Relaxed structures from a DFT study of interstitial H in amorphous In-Zn oxide (In:Zn = 1:2)

They can include metastable forms and reference structures, such as a clean host or a free molecule. Learned potentials proposed many of the starting structures, and made any amorphous part.

A periodic cell (HIn24O84Zn48, charge -1), relaxed in r2SCAN:
157
Lattice="12.4829 0 0 0 12.4829 0 0 0 12.4829" pbc="T T T"
Zn 2.555 0.146 0.021
Zn 11.565 10.333 0.048
In 4.912 7.943 0.282
O 11.536 2.811 0.547
Zn 11.448 0.787 0.594
O 8.11 3.701 0.642
O 2.31 4.555 0.582
In 8.446 8.942 0.65
O 9.057 6.748 0.782
O 7.438 11.118 0.809
Zn 5.544 11.459 0.766
O 11.416 8.54 0.906
O 9.45 0.802 0.971
O 2.138 1.766 1.003
O 2.853 7.813 0.953
O 2.3 10.934 0.995
O 5.028 2.843 1.09
O 5.729 6.04 1.108
Zn 9.69 2.787 1.309
Zn 4.207 4.635 1.346
In 0.45 4.062 1.444
O 11.664 5.753 1.467
O 5.065 9.688 1.649
Zn 6.771 3.115 1.978
Zn 3.742 1.77 2.138
In 0.402 11.328 2.097
Zn 12.267 7.586 2.266
O 4.699 0.045 2.399
In 8.22 12.181 2.418
O 12.14 0.867 2.578
In 9.678 5.949 2.69
O 8.314 8.951 2.707
In 3.493 10.8 2.772
Zn 2.976 7.437 2.86
O 9.822 3.824 2.984
O 7.428 1.537 3.109
O 3.688 5.609 3.06
Zn 5.735 6.037 3.136
Zn 6.439 9.426 3.053
O 1.164 7.179 3.444
Zn 1.236 1.541 3.5
O 0.615 4.049 3.511
O 6.174 4.206 3.468
O 9.694 11.434 3.58
O 1.878 11.951 3.551
O 10.818 7.432 3.742
O 2.968 2.429 3.824
In 10.038 9.414 3.829
O 12.214 9.976 3.781
Zn 5.806 0.582 3.938
O 6.709 11.245 3.893
Zn 10.965 0.277 4.033
O 5.701 7.81 3.966
O 3.089 9.116 3.975
Zn 8.757 2.561 4.134
Zn 11.371 3.519 4.244
O 8.415 6.101 4.335
In 2.624 4.451 4.41
H 12.104 10.675 4.479
Zn 0.182 6.001 4.617
Zn 1.218 8.894 4.731
O 10.497 1.944 4.917
Zn 7.158 7.281 5.167
In 5.952 3.671 5.436
Zn 4.417 8.537 5.362
O 5.297 1.553 5.519
O 11.009 5.035 5.517
Zn 1.396 11.998 5.462
O 1.018 1.571 5.579
Zn 7.161 10.778 5.673
O 11.797 11.923 5.654
O 7.96 3.075 5.828
Zn 10.91 7.426 5.855
In 3.103 1.866 6.012
O 1.382 5.068 6.024
O 0.321 7.633 5.958
O 10.275 9.377 5.96
O 3.934 3.914 6.059
In 8.849 5.092 6.157
O 7.209 8.941 6.208
O 6.66 5.607 6.293
O 1.244 10.194 6.301
O 3.76 7.069 6.45
O 3.214 12.303 6.467
In 11.614 1.303 6.701
O 4.721 9.978 6.701
Zn 8.051 1.401 6.919
Zn 11.773 10.364 6.864
Zn 5.14 12.438 6.864
O 7.097 12.155 6.993
Zn 12.172 4.746 7.086
In 1.798 6.854 7.184
O 9.574 6.916 7.16
Zn 8.883 8.749 7.166
Zn 5.28 6.318 7.4
In 2.868 10.388 7.543
O 9.807 1.113 7.736
O 11.809 3.113 7.945
Zn 3.353 4.254 7.942
Zn 6.117 9.476 8.011
O 2.661 2.426 8.114
O 8.98 4.574 8.229
O 12.262 6.268 8.442
Zn 9.54 2.82 8.649
O 5.282 4.565 8.642
O 2.087 8.506 8.617
O 12.332 0.498 8.674
O 5.051 0.854 8.668
O 7.459 2.106 8.735
O 5.544 7.68 8.833
O 11.692 10.157 8.817
Zn 5.62 2.665 8.866
O 2.555 5.731 8.883
O 8.206 9.146 8.897
In 0.847 2.272 9.141
Zn 7.279 4.86 9.182
In 10.046 6.26 9.156
In 6.997 0.033 9.37
O 2.724 11.353 9.364
Zn 3.357 0.908 9.494
O 5.945 10.714 9.503
Zn 10.496 0.589 9.74
In 3.637 7.52 9.71
In 0.217 8.403 9.696
Zn 0.746 5.398 9.928
In 9.811 9.97 9.913
Zn 7.122 7.994 10.049
O 8.934 11.906 10.019
In 0.685 11.648 10.09
O 8.117 6.333 10.211
O 10.686 8.002 10.297
O 9.831 2.36 10.542
Zn 4.337 10.842 10.501
O 1.837 0.964 10.738
O 0.77 3.629 10.705
Zn 4.755 4.579 10.71
O 4.05 2.77 10.777
O 10.84 5.277 10.845
O 6.686 4.17 10.952
Zn 11.25 3.472 11.222
O 0.796 6.913 11.202
O 3.841 9.069 11.194
O 0.659 9.849 11.232
Zn 8.004 2.663 11.327
O 4.082 6.261 11.335
O 7.005 0.991 11.394
O 11.563 12.287 11.373
Zn 2.328 2.857 11.818
Zn 5.255 1.687 11.918
O 4.417 12.282 11.903
O 6.871 8.108 11.993
O 9.65 10.177 12.004
Zn 8.601 12.16 11.98
In 11.108 6.852 12.162
In 7.495 5.684 12.268
Zn 2.273 6.324 12.297
Zn 2.194 9.354 12.325

A periodic cell (HIn24O84Zn48, charge -1), relaxed in HSE06:
157
Lattice="12.4829 0 0 0 12.4829 0 0 0 12.4829" pbc="T T T"
Zn 2.572 0.129 0.001
Zn 11.566 10.328 0.064
In 4.915 7.945 0.27
Zn 11.446 0.796 0.592
O 11.547 2.832 0.551
O 8.104 3.702 0.645
O 2.287 4.553 0.574
In 8.465 8.926 0.65
O 9.037 6.732 0.8
O 7.446 11.137 0.828
Zn 5.545 11.449 0.79
O 2.868 7.811 0.94
O 11.384 8.514 0.873
O 9.453 0.812 0.974
O 2.168 1.749 0.966
O 2.315 10.931 0.998
O 5.024 2.836 1.103
O 5.718 6.038 1.091
Zn 9.697 2.804 1.309
Zn 4.188 4.623 1.35
In 0.439 4.091 1.447
O 11.647 5.755 1.466
O 5.065 9.676 1.653
Zn 6.764 3.119 1.989
Zn 3.733 1.75 2.135
In 0.4 11.335 2.096
Zn 12.223 7.592 2.262
O 4.689 0.025 2.42
In 8.238 12.19 2.419
O 12.149 0.872 2.584
In 9.666 5.961 2.703
O 8.335 8.971 2.695
Zn 2.947 7.435 2.844
In 3.482 10.789 2.765
O 9.812 3.843 2.986
Zn 6.452 9.426 3.046
O 7.444 1.535 3.112
O 3.665 5.603 3.06
Zn 5.709 6.041 3.121
O 1.139 7.206 3.426
Zn 1.233 1.527 3.522
O 0.615 4.057 3.5
O 6.173 4.218 3.48
O 9.69 11.446 3.595
O 1.874 11.932 3.552
O 10.793 7.453 3.736
O 2.962 2.427 3.822
In 10.036 9.433 3.841
O 12.2 9.991 3.797
Zn 5.825 0.573 3.937
O 6.726 11.242 3.897
Zn 10.975 0.283 4.038
O 5.712 7.809 3.97
O 3.085 9.115 3.965
Zn 8.76 2.575 4.146
Zn 11.362 3.54 4.241
In 2.626 4.435 4.409
O 8.427 6.109 4.356
H 12.097 10.687 4.491
Zn 0.207 6.007 4.614
Zn 1.203 8.901 4.726
O 10.506 1.954 4.917
Zn 7.15 7.278 5.179
In 5.953 3.676 5.437
Zn 4.399 8.523 5.354
O 5.296 1.558 5.509
O 11.006 5.054 5.511
Zn 1.397 11.996 5.468
O 1.031 1.558 5.586
Zn 7.174 10.782 5.676
O 11.794 11.934 5.67
O 7.954 3.088 5.833
Zn 10.908 7.425 5.848
In 3.108 1.86 6.002
O 3.938 3.9 6.046
O 1.395 5.072 6.004
O 0.327 7.623 5.959
O 10.268 9.374 5.962
In 8.846 5.102 6.166
O 7.211 8.949 6.222
O 6.659 5.605 6.301
O 1.242 10.196 6.308
O 3.75 7.062 6.458
O 3.222 12.31 6.488
In 11.609 1.308 6.702
O 4.694 9.951 6.704
Zn 8.043 1.411 6.934
Zn 11.767 10.366 6.87
Zn 5.149 12.475 6.881
O 7.098 12.161 6.99
Zn 12.174 4.75 7.07
In 1.795 6.846 7.185
O 9.582 6.911 7.17
Zn 8.88 8.733 7.177
Zn 5.271 6.312 7.405
In 2.862 10.383 7.534
O 9.808 1.135 7.737
O 11.851 3.1 7.909
Zn 3.367 4.24 7.939
Zn 6.099 9.466 8.004
O 2.67 2.412 8.102
O 8.985 4.584 8.228
O 12.258 6.247 8.433
O 5.287 4.563 8.643
O 2.075 8.489 8.621
O 12.339 0.498 8.667
O 5.061 0.841 8.693
O 7.446 2.105 8.747
Zn 9.505 2.822 8.664
O 5.539 7.676 8.843
O 11.684 10.153 8.828
O 2.565 5.729 8.868
O 8.233 9.136 8.918
Zn 5.604 2.655 8.98
In 0.858 2.263 9.115
Zn 7.283 4.872 9.181
In 10.052 6.261 9.161
In 7.004 0.029 9.376
Zn 3.331 0.851 9.43
O 2.711 11.325 9.355
O 5.956 10.717 9.485
Zn 10.493 0.595 9.741
In 3.633 7.525 9.7
In 0.222 8.413 9.714
Zn 0.759 5.4 9.913
In 9.818 9.968 9.925
O 8.934 11.9 10.02
Zn 7.129 7.994 10.057
In 0.67 11.653 10.09
O 8.125 6.334 10.226
O 10.702 7.995 10.289
O 9.835 2.371 10.543
Zn 4.353 10.836 10.491
O 1.848 0.953 10.709
O 0.774 3.616 10.671
Zn 4.769 4.61 10.706
O 4.083 2.793 10.77
O 10.832 5.279 10.847
O 6.697 4.181 10.951
Zn 11.267 3.475 11.215
O 0.795 6.907 11.193
O 3.849 9.064 11.184
O 0.666 9.86 11.226
Zn 8.006 2.662 11.338
O 4.075 6.279 11.322
O 7.003 0.995 11.386
O 11.563 12.306 11.357
Zn 2.331 2.845 11.793
Zn 5.245 1.677 11.922
O 4.437 12.265 11.902
O 6.875 8.12 12.007
O 9.642 10.167 12.001
Zn 8.598 12.158 11.985
In 11.106 6.839 12.153
In 7.498 5.676 12.275
Zn 2.277 6.327 12.289
Zn 2.207 9.365 12.321
